Relaxed surfaces of W5Re2O22 (C2)

Miller indices refer to the conventional cell with roughly a = 9.3 Å, b = 5.4 Å, c = 16.3 Å, beta = 102.1°. A slab's termination, or an adsorbate's site, needn't be the most stable one. Unless it was free, the lattice is the bulk crystal's, which may come from another functional.

A (001) slab (22 O, 2 Re and 5 W atoms), relaxed in r2SCAN+rVV10+U:
29
Lattice="5.419 0 0 -2.7095 4.6476 0 0 0 30.253" pbc="T T F"
O 2.498 4.553 7.436
O -0.651 3.36 8.215
Re -1.955 4.261 8.789
O 1.518 1.072 9.469
O 4.264 0.877 9.755
O 2.759 3.183 10.035
W 3.03 1.351 10.854
O -0.054 4.343 11.59
O 1.339 2.053 12.019
O 4.032 2.072 12.155
W 0.226 3.009 12.993
O -1.331 4.089 13.901
O 1.373 4.054 13.89
O -0.005 1.741 14.36
W 0.225 0 15.126
O 2.704 2.906 15.893
O 1.379 0.559 16.352
O 4.083 0.593 16.363
W 2.936 1.638 17.26
O 1.322 2.576 18.098
O -1.371 2.594 18.234
O 2.655 0.304 18.663
W 0.32 3.296 19.399
O 0.05 1.465 20.218
O 1.555 3.77 20.498
O -1.192 3.576 20.784
Re 0.754 0.386 21.464
O 2.059 1.287 22.038
O 5.207 0.094 22.817

A (001) slab (44 O, 4 Re and 10 W atoms), relaxed in r2SCAN+rVV10+U with the first 32 atoms held:
58
Lattice="5.419 0 0 -2.7095 4.6476 0 0 0 46.2329" pbc="T T F"
O -0.016 1.743 14.355
W 0.211 0 15.126
O 2.693 2.904 15.898
O 4.06 0.568 16.343
O 1.356 0.578 16.356
W 2.944 1.634 17.254
O -1.305 2.57 18.178
O 1.394 2.589 18.182
O 2.677 0.299 18.655
W 0.303 3.299 19.419
O -0.002 1.462 20.239
O 1.437 3.79 20.614
O -1.324 3.553 20.668
Re 0.764 0.381 21.437
O 2.154 1.233 21.853
O 5.317 0.161 22.883
O -0.102 3.265 23.35
O 2.154 2.193 24.38
Re 0.764 3.044 24.796
O -1.272 4.284 25.618
O 1.386 4.52 25.565
O -0.002 1.964 25.994
W 0.303 0.127 26.814
O 2.677 3.127 27.578
O 1.394 0.837 28.051
O 4.114 0.856 28.055
W 2.944 1.792 28.979
O 1.356 2.848 29.877
O -1.359 2.858 29.89
O 2.693 0.522 30.335
W 0.211 3.426 31.106
O -0.016 1.682 31.878
O 2.484 4.554 7.434
O -0.666 3.355 8.208
Re -1.966 4.26 8.784
O 1.512 1.07 9.46
O 4.256 0.88 9.761
O 2.747 3.184 10.031
W 3.016 1.354 10.853
O -0.07 4.346 11.589
O 1.315 2.046 12.005
O 4.009 2.08 12.159
W 0.215 3.008 12.988
O 1.377 4.046 13.874
O -1.33 4.09 13.914
O 1.379 3.984 32.319
O -1.332 4.027 32.359
W 0.215 0.418 33.245
O 4.009 1.346 34.074
O 1.315 1.38 34.228
O 2.64 3.728 34.644
W 3.016 2.072 35.38
O 2.747 0.242 36.202
O -1.163 2.546 36.472
O 1.512 2.356 36.773
Re 0.743 3.813 37.448
O 4.753 0.071 38.025
O -0.226 3.519 38.799
